Relaxed surfaces of Ba2CoWO6 (Fm-3m)

Miller indices refer to the conventional cell with roughly a = 8.1 Å. A slab's termination, or an adsorbate's site, needn't be the most stable one. Unless it was free, the lattice is the bulk crystal's, which may come from another functional.

A (111) slab with OH added as an adsorbate (Ba8Co4HO25W4, net moment 3 μB), relaxed in r2SCAN+U with the first 11 atoms held:
42
Lattice="5.7496 0 0 0.0155 9.9497 0 0 0 25.1784" pbc="T T F"
Co 0.018 6.621 7.27
Ba 5.754 3.22 7.823
O 1.557 5.775 7.775
O 4.242 5.751 7.775
O 0.013 8.406 7.768
O 1.359 0.794 7.93
O 4.385 0.804 7.944
O 2.886 3.436 7.927
Ba 2.886 8.415 7.935
W 0 0.057 8.898
W 2.888 4.933 8.964
O 0.013 1.566 10.087
Ba 2.872 1.631 10.139
O 1.493 4.245 10.051
O 4.278 4.247 10.06
O 2.894 6.641 10.072
O 1.448 9.088 10.079
O 4.343 9.084 10.077
Ba 0.015 6.688 10.326
Co 2.896 8.31 11.281
Co 0.014 3.341 11.351
O 2.9 9.936 12.346
Ba 0.008 0.002 12.362
O 1.505 2.449 12.5
O 4.243 2.469 12.49
Ba 2.9 5.021 12.541
O 0.021 5.132 12.514
O 1.473 7.521 12.462
O 4.314 7.517 12.457
W 2.888 1.694 13.639
W 0.027 6.646 13.739
O 1.548 0.75 14.602
O 4.248 0.779 14.589
Ba 2.909 8.286 14.649
O 2.88 3.142 14.711
O 1.373 5.914 14.685
O 4.426 5.916 14.683
O 0.014 8.288 14.739
Ba 5.742 3.366 14.971
Co 0.031 0.106 15.625
O 5.687 1.421 16.984
H 0.656 1.421 17.619

A (111) slab with OH added as an adsorbate (Ba8Co4HO25W4, net moment 1 μB), relaxed in r2SCAN+U with the first 11 atoms held:
42
Lattice="5.7496 0 0 0.0155 9.9497 0 0 0 25.1784" pbc="T T F"
Co 0.018 6.621 7.27
Ba 5.754 3.22 7.823
O 1.557 5.775 7.775
O 4.242 5.751 7.775
O 0.013 8.406 7.768
O 1.359 0.794 7.93
O 4.385 0.804 7.944
O 2.886 3.436 7.927
Ba 2.886 8.415 7.935
W 0 0.057 8.898
W 2.888 4.933 8.964
O 2.894 6.616 10.043
O 0.011 1.567 10.098
Ba 2.872 1.658 10.142
O 1.493 4.241 10.064
O 4.278 4.244 10.071
O 1.427 9.097 10.082
O 4.37 9.088 10.078
Ba 0.018 6.671 10.355
Co 0.011 3.339 11.376
Co 2.895 8.317 11.351
Ba 0.005 0.02 12.406
O 2.895 0.064 12.4
O 1.494 2.456 12.541
O 4.243 2.49 12.538
O 1.46 7.51 12.53
O 4.338 7.507 12.536
Ba 2.898 4.993 12.589
O 0.025 5.139 12.571
W 2.88 1.703 13.679
W 0.026 6.631 13.813
O 1.556 0.732 14.644
O 4.25 0.806 14.648
O 2.855 3.163 14.745
Ba 2.9 8.28 14.738
O 1.391 5.927 14.754
O 4.416 5.911 14.753
O 0.028 8.293 14.794
Ba 5.739 3.352 15.033
Co 0.014 0.111 15.691
O 5.635 1.495 17.005
H 0.525 1.435 17.718

A (111) slab with OH added as an adsorbate (Ba8Co4HO25W4, net moment 1 μB), relaxed in r2SCAN+U with the first 11 atoms held:
42
Lattice="5.7496 0 0 0.0155 9.9497 0 0 0 25.1784" pbc="T T F"
Co 0.018 6.621 7.27
Ba 5.754 3.22 7.823
O 1.557 5.775 7.775
O 4.242 5.751 7.775
O 0.013 8.406 7.768
O 1.359 0.794 7.93
O 4.385 0.804 7.944
O 2.886 3.436 7.927
Ba 2.886 8.415 7.935
W 0 0.057 8.898
W 2.888 4.933 8.964
O 2.894 6.584 10.034
Ba 2.876 1.643 10.114
O 0.008 1.661 10.118
O 1.493 4.218 10.069
O 4.281 4.212 10.072
O 1.371 9.126 10.066
O 4.416 9.117 10.061
Ba 0.015 6.664 10.365
Co 2.894 8.29 11.291
Co 5.753 3.337 11.429
O 2.899 0.027 12.445
Ba 0.019 9.935 12.366
O 1.478 2.389 12.514
O 4.265 2.41 12.51
O 0.014 4.859 12.452
Ba 2.887 4.938 12.586
O 1.365 7.388 12.609
O 4.43 7.389 12.611
W 2.881 1.608 13.663
W 0.022 6.679 13.88
O 1.553 0.652 14.645
O 4.254 0.727 14.658
O 2.859 3.082 14.717
O 1.359 5.753 14.69
O 4.429 5.758 14.69
Ba 2.9 8.227 14.706
Ba 5.736 3.349 15.021
O 0.031 8.196 14.955
Co 0.019 0.127 15.732
O 5.658 1.513 17.036
H 0.551 1.437 17.746
